Relaxed structures: Ge/ZnS0.375Se0.625 on GaAs(110)

Each layer is strained to the substrate's lattice, and an alloy is one quasirandom cell.

A superlattice of the two layers (Ge64S12Se20Zn32), relaxed in r2SCAN:
128
Lattice="7.9917 0 0 0 11.302 0 0 0 31.4504" pbc="T T T"
Ge 1.998 4.299 0.948
Ge 5.994 4.297 0.941
Ge 1.998 9.935 0.929
Ge 5.994 9.932 0.945
Ge 0.001 0.032 1.101
Ge 3.996 0.032 1.101
Ge 0.002 5.692 1.121
Ge 3.995 5.692 1.121
Ge 3.998 1.587 2.998
Ge 7.99 1.587 2.998
Ge 1.998 2.996 3.01
Ge 5.994 3.001 3.007
Ge 3.998 7.251 3.007
Ge 7.99 7.251 3.007
Ge 1.998 8.657 3.008
Ge 5.994 8.664 3.026
Ge 0.001 0.158 4.993
Ge 3.996 0.158 4.993
Ge 1.998 4.393 5.014
Ge 5.994 4.395 5.011
Ge 0.001 5.807 4.988
Ge 3.996 5.807 4.988
Ge 1.998 10.048 5.013
Ge 5.994 10.05 5.028
Ge 0.001 1.576 6.988
Ge 3.995 1.576 6.988
Ge 1.998 2.988 7.015
Ge 5.994 2.986 7.007
Ge 0.001 7.221 6.986
Ge 3.995 7.221 6.986
Ge 1.998 8.635 7.007
Ge 5.994 8.632 7.016
Ge 0 0.163 8.983
Ge 3.995 0.163 8.983
Ge 1.998 4.394 9.018
Ge 5.994 4.396 9.005
Ge 0 5.807 8.98
Ge 3.995 5.807 8.98
Ge 1.998 10.053 9.002
Ge 5.994 10.054 9.006
Ge 3.998 1.566 10.985
Ge 7.989 1.566 10.985
Ge 1.998 2.977 11.022
Ge 5.994 2.982 11.005
Ge 3.997 7.229 10.964
Ge 7.99 7.229 10.964
Ge 1.998 8.637 10.997
Ge 5.994 8.642 11.002
Ge 0.002 0.173 12.991
Ge 3.994 0.173 12.991
Ge 1.998 4.431 13.004
Ge 5.993 4.429 12.987
Ge 0 5.841 12.963
Ge 3.995 5.841 12.963
Ge 1.998 10.064 12.994
Ge 5.993 10.057 13.008
Ge 1.998 2.888 14.919
Ge 5.993 2.863 14.872
Ge 1.998 8.516 14.894
Ge 5.993 8.495 14.904
Ge 0.011 7.098 15.049
Ge 3.984 7.098 15.049
Ge 0.002 1.48 15.052
Ge 3.993 1.48 15.052
Zn 0.083 5.538 16.87
Zn 3.912 5.538 16.87
Zn 0.001 0.045 16.965
Zn 3.994 0.045 16.965
S 1.998 4.089 16.981
Se 5.993 4.121 17.004
Se 1.997 9.837 17.011
Se 5.993 9.832 16.996
Zn 1.997 2.647 18.903
Se 0.023 6.879 18.93
Se 3.971 6.879 18.93
Zn 5.993 8.252 18.885
S 0.02 1.317 18.951
S 3.975 1.317 18.951
Zn 5.993 2.581 18.966
Zn 1.997 8.328 18.97
S 1.997 4.069 20.791
S 5.993 4.069 20.791
Zn 0.002 5.36 20.831
Zn 3.993 5.36 20.831
S 1.997 9.788 20.801
Se 5.993 9.79 20.783
Zn 0.07 11.154 20.778
Zn 3.925 11.154 20.778
Se 0.019 1.309 22.746
Se 3.977 1.309 22.746
Zn 5.993 2.698 22.682
Zn 1.998 2.758 22.736
Se 0.02 6.893 22.745
Se 3.975 6.893 22.745
Zn 5.993 8.305 22.733
Zn 1.998 8.369 22.68
S 1.998 4.064 24.685
Se 5.994 4.075 24.696
Zn 0.074 5.427 24.703
Zn 3.922 5.427 24.703
Se 1.998 9.785 24.687
Se 5.994 9.788 24.681
Zn 0.003 11.219 24.756
Zn 3.993 11.219 24.756
S 0.021 1.314 26.638
S 3.976 1.314 26.638
Zn 1.998 2.65 26.579
Zn 5.994 8.279 26.596
Zn 5.994 2.588 26.654
Se 0.021 6.891 26.653
Se 3.976 6.891 26.653
Zn 1.998 8.345 26.662
S 1.999 4.05 28.464
S 5.995 4.049 28.487
Zn 0.002 5.328 28.537
Zn 3.996 5.328 28.537
S 1.998 9.791 28.49
Se 5.994 9.795 28.492
Zn 0.069 11.141 28.47
Zn 3.928 11.141 28.47
Se 0.01 1.341 30.437
Se 3.987 1.341 30.437
Se 0.011 6.942 30.427
Se 3.986 6.942 30.427
Zn 1.999 2.85 30.491
Zn 5.995 2.83 30.495
Zn 5.995 8.425 30.534
Zn 1.999 8.485 30.467
